Relaxed crystal structures

YRuO4(O2)Cl (P2/m), relaxed in r2SCAN+rVV10:
{"group": "P2/m", "cell": {"a": 7.427, "b": 5.262, "c": 7.856, "beta": 90.29}, "sites": [["Y", "2m", 0.1281, 0, 0.2665], ["Ru", "2n", 0.4626, 0.5, 0.7478], ["Cl", "2n", 0.0431, 0.5, 0.2401], ["O", "2m", 0.0804, 0, 0.9618], ["O", "2m", 0.0899, 0, 0.5427], ["O", "2n", 0.3244, 0.5, 0.576], ["O", "2n", 0.3276, 0.5, 0.9206], ["O", "4o", 0.3987, 0.238, 0.2525]]}

YRuO4(O2)Cl (P1), relaxed in r2SCAN+rVV10:
{"group": "P1", "cell": {"a": 7.575, "b": 7.578, "c": 24.451, "alpha": 92.83, "beta": 92.36, "gamma": 119.93}, "sites": [["Y", "1a", 0, 0, 0], ["Y", "1a", 0.0002, 0.5001, 0], ["Y", "1a", 0.3658, 0.2011, 0.117], ["Y", "1a", 0.3661, 0.7019, 0.1173], ["Y", "1a", 0.4999, 0.5, 0.0003], ["Y", "1a", 0.4997, 0.9998, 0.0002], ["Y", "1a", 0.8663, 0.2017, 0.1168], ["Y", "1a", 0.8669, 0.7022, 0.117], ["Ru", "1a", 0.0004, 0.4941, 0.7418], ["Ru", "1a", 0.2503, 0.0482, 0.3868], ["Ru", "1a", 0.3366, 0.1501, 0.5906], ["Ru", "1a", 0.5243, 0.6845, 0.3295], ["Ru", "1a", 0.6773, 0.7733, 0.6595], ["Ru", "1a", 0.6853, 0.8645, 0.4979], ["Ru", "1a", 0.9, 0.37, 0.3305], ["Ru", "1a", 0.9917, 0.4751, 0.5365], ["Cl", "1a", 0.1468, 0.3119, 0.9291], ["Cl", "1a", 0.1467, 0.812, 0.9294], ["Cl", "1a", 0.2189, 0.3876, 0.1877], ["Cl", "1a", 0.2189, 0.8901, 0.1876], ["Cl", "1a", 0.6461, 0.8125, 0.9293], ["Cl", "1a", 0.6469, 0.3117, 0.9295], ["Cl", "1a", 0.719, 0.3898, 0.1877], ["Cl", "1a", 0.7218, 0.8913, 0.1886], ["O", "1a", 0.009, 0.477, 0.6053], ["O", "1a", 0.0122, 0.7064, 0.7193], ["O", "1a", 0.0257, 0.0278, 0.0931], ["O", "1a", 0.0263, 0.5277, 0.0933], ["O", "1a", 0.0357, 0.704, 0.5185], ["O", "1a", 0.0379, 0.5202, 0.8108], ["O", "1a", 0.0718, 0.8313, 0.4114], ["O", "1a", 0.0833, 0.3206, 0.3114], ["O", "1a", 0.1659, 0.4242, 0.5108], ["O", "1a", 0.168, 0.9316, 0.6163], ["O", "1a", 0.1824, 0.4598, 0.7149], ["O", "1a", 0.2199, 0.0224, 0.3179], ["O", "1a", 0.2255, 0.2467, 0.4101], ["O", "1a", 0.2303, 0.1382, 0.7525], ["O", "1a", 0.2991, 0.1273, 0.5216], ["O", "1a", 0.3058, 0.3434, 0.6158], ["O", "1a", 0.34, 0.174, 0.024], ["O", "1a", 0.34, 0.6738, 0.0241], ["O", "1a", 0.3639, 0.1755, 0.7223], ["O", "1a", 0.3901, 0.7331, 0.2822], ["O", "1a", 0.4255, 0.6704, 0.3908], ["O", "1a", 0.4299, 0.9736, 0.8209], ["O", "1a", 0.448, 0.4776, 0.823], ["O", "1a", 0.4516, 0.8972, 0.7792], ["O", "1a", 0.4625, 0.8598, 0.5037], ["O", "1a", 0.4834, 0.7959, 0.6312], ["O", "1a", 0.4849, 0.0899, 0.4063], ["O", "1a", 0.5168, 0.4633, 0.3114], ["O", "1a", 0.5267, 0.0276, 0.0934], ["O", "1a", 0.5265, 0.5283, 0.0935], ["O", "1a", 0.5745, 0.1998, 0.6088], ["O", "1a", 0.6053, 0.6528, 0.7173], ["O", "1a", 0.6065, 0.4828, 0.8151], ["O", "1a", 0.6377, 0.6224, 0.4905], ["O", "1a", 0.6702, 0.181, 0.3039], ["O", "1a", 0.7372, 0.6376, 0.6149], ["O", "1a", 0.7551, 0.2946, 0.5112], ["O", "1a", 0.7696, 0.2901, 0.7229], ["O", "1a", 0.7695, 0.8744, 0.3345], ["O", "1a", 0.8048, 0.9916, 0.4441], ["O", "1a", 0.839, 0.9829, 0.5558], ["O", "1a", 0.84, 0.1739, 0.0238], ["O", "1a", 0.8399, 0.6738, 0.0239], ["O", "1a", 0.8683, 0.0163, 0.8068], ["O", "1a", 0.8813, 0.0071, 0.6753], ["O", "1a", 0.905, 0.3899, 0.3994], ["O", "1a", 0.9335, 0.9088, 0.8214], ["O", "1a", 0.9468, 0.5931, 0.3068]]}

YRuO4(O2)Cl (P-1), relaxed in r2SCAN+rVV10:
{"group": "P-1", "cell": {"a": 6.025, "b": 6.081, "c": 8.811, "alpha": 98.06, "beta": 98.24, "gamma": 109.64}, "sites": [["Y", "2i", 0.1822, 0.2791, 0.4387], ["Ru", "2i", 0.4919, 0.151, 0.7249], ["Cl", "2i", 0.1195, 0.5298, 0.6976], ["O", "2i", 0.0455, 0.2482, 0.9808], ["O", "2i", 0.1605, 0.2295, 0.0986], ["O", "2i", 0.1785, 0.0288, 0.6196], ["O", "2i", 0.3454, 0.0302, 0.3257], ["O", "2i", 0.4483, 0.6114, 0.3872], ["O", "2i", 0.4639, 0.7581, 0.0804]]}

YRuO4(O2)Cl (Pc), relaxed in r2SCAN+rVV10:
{"group": "Pc", "cell": {"a": 19.707, "b": 5.305, "c": 5.257, "beta": 99.5}, "sites": [["Ru", "2a", 0.9422, 0.3428, 0.261], ["O", "2a", 0.8811, 0.0735, 0.3164], ["O", "2a", 0.8779, 0.4383, 0.9246], ["O", "2a", 0.0106, 0.1344, 0.132], ["Y", "2a", 0.8223, 0.2297, 0.594], ["Cl", "2a", 0.7432, 0.2392, 0.0293], ["Ru", "2a", 0.0585, 0.8429, 0.333], ["O", "2a", 0.1196, 0.5735, 0.464], ["O", "2a", 0.1229, 0.9383, 0.0763], ["O", "2a", 0.9901, 0.6344, 0.1194], ["Y", "2a", 0.1784, 0.7294, 0.8144], ["Cl", "2a", 0.2576, 0.7355, 0.3452], ["O", "2a", 0.3628, 0.2002, 0.4099], ["O", "2a", 0.4027, 0.3482, 0.3427], ["O", "2a", 0.5176, 0.314, 0.0034], ["O", "2a", 0.4792, 0.1587, 0.8913], ["O", "2a", 0.5986, 0.2023, 0.5923], ["O", "2a", 0.636, 0.27, 0.4456]]}

YRuO4 (P2/c), relaxed in r2SCAN+rVV10:
{"group": "P2/c", "cell": {"a": 5.006, "b": 5.402, "c": 5.341, "beta": 98.8}, "sites": [["Y", "2e", 0, 0.7754, 0.25], ["Ru", "2f", 0.5, 0.3339, 0.25], ["O", "4g", 0.2758, 0.4189, 0.5128], ["O", "4g", 0.2506, 0.0994, 0.1086]]}

YRuO4(O2)Cl (Pc), relaxed in r2SCAN+rVV10:
{"group": "Pc", "cell": {"a": 37.093, "b": 5.371, "c": 5.284, "beta": 95.42}, "sites": [["Ru", "2a", 0.9712, 0.3433, 0.282], ["O", "2a", 0.9396, 0.0879, 0.3424], ["O", "2a", 0.94, 0.4316, 0.9669], ["O", "2a", 0.0069, 0.1395, 0.1353], ["Y", "2a", 0.9059, 0.227, 0.6462], ["O", "2a", 0.8717, 0.0989, 0.9467], ["O", "2a", 0.8666, 0.4149, 0.3498], ["Ru", "2a", 0.8375, 0.3276, 0.0298], ["O", "2a", 0.8039, 0.4369, 0.7159], ["O", "2a", 0.8044, 0.0743, 0.1284], ["Y", "2a", 0.7737, 0.7706, 0.9122], ["Cl", "2a", 0.7327, 0.7634, 0.3681], ["Ru", "2a", 0.0329, 0.8433, 0.3229], ["O", "2a", 0.0646, 0.5888, 0.4247], ["O", "2a", 0.0641, 0.9317, 0.0491], ["O", "2a", 0.9972, 0.6395, 0.1287], ["Y", "2a", 0.0982, 0.7271, 0.7741], ["O", "2a", 0.1323, 0.5992, 0.1205], ["O", "2a", 0.1375, 0.9152, 0.5296], ["Ru", "2a", 0.1665, 0.8275, 0.2479], ["O", "2a", 0.2002, 0.9369, 0.9786], ["O", "2a", 0.1997, 0.5739, 0.391], ["Y", "2a", 0.2303, 0.2698, 0.2145], ["Cl", "2a", 0.2711, 0.2556, 0.7302], ["Cl", "2a", 0.3352, 0.2492, 1.1255], ["Cl", "2a", 0.379, 0.2575, 0.3771], ["O", "2a", 0.434, -0.2046, 0.3948], ["O", "2a", 0.4907, 0.1862, 0.2689], ["O", "2a", 0.4517, 0.3201, 0.7545], ["O", "2a", 0.5092, 0.3109, 1.143], ["O", "2a", 0.5473, 0.1858, 0.6605], ["O", "2a", 0.5656, 0.3116, 0.5337], ["O", "2a", 0.6033, 0.1968, 1.0532], ["O", "2a", 0.6222, 0.3193, 0.9279], ["O", "2a", 0.6584, 0.1713, 0.4429], ["O", "2a", 0.6786, 0.2884, 0.3223]]}

YRuO4(O2)Cl (P21/c), relaxed in r2SCAN+rVV10:
{"group": "P2_1/c", "cell": {"a": 15.354, "b": 8.222, "c": 8.296, "beta": 91.87}, "sites": [["Y", "4e", 0.0966, 0.1322, 0.4626], ["Y", "4e", 0.167, 0.7347, 0.666], ["Ru", "4e", 0.0402, 0.0085, 0.8273], ["Ru", "4e", 0.4759, 0.5913, 0.7629], ["Cl", "4e", 0.2417, 0.567, 0.9355], ["Cl", "4e", 0.2888, 0.0569, 0.9464], ["O", "4e", 0.0329, 0.1325, 0.0161], ["O", "4e", 0.0532, 0.5975, 0.1107], ["O", "4e", 0.0739, 0.5462, 0.7501], ["O", "4e", 0.0982, 0.1786, 0.7442], ["O", "4e", 0.1214, 0.6376, 0.4005], ["O", "4e", 0.2238, 0.1822, -0.0094], ["O", "4e", 0.2653, -0.0135, 0.7862], ["O", "4e", 0.2814, 0.5771, 0.5696], ["O", "4e", 0.41, 0.7399, 0.827], ["O", "4e", 0.4204, 0.0853, 0.2499], ["O", "4e", 0.438, 0.0687, 0.608], ["O", "4e", 0.488, 0.1398, 0.9203]]}
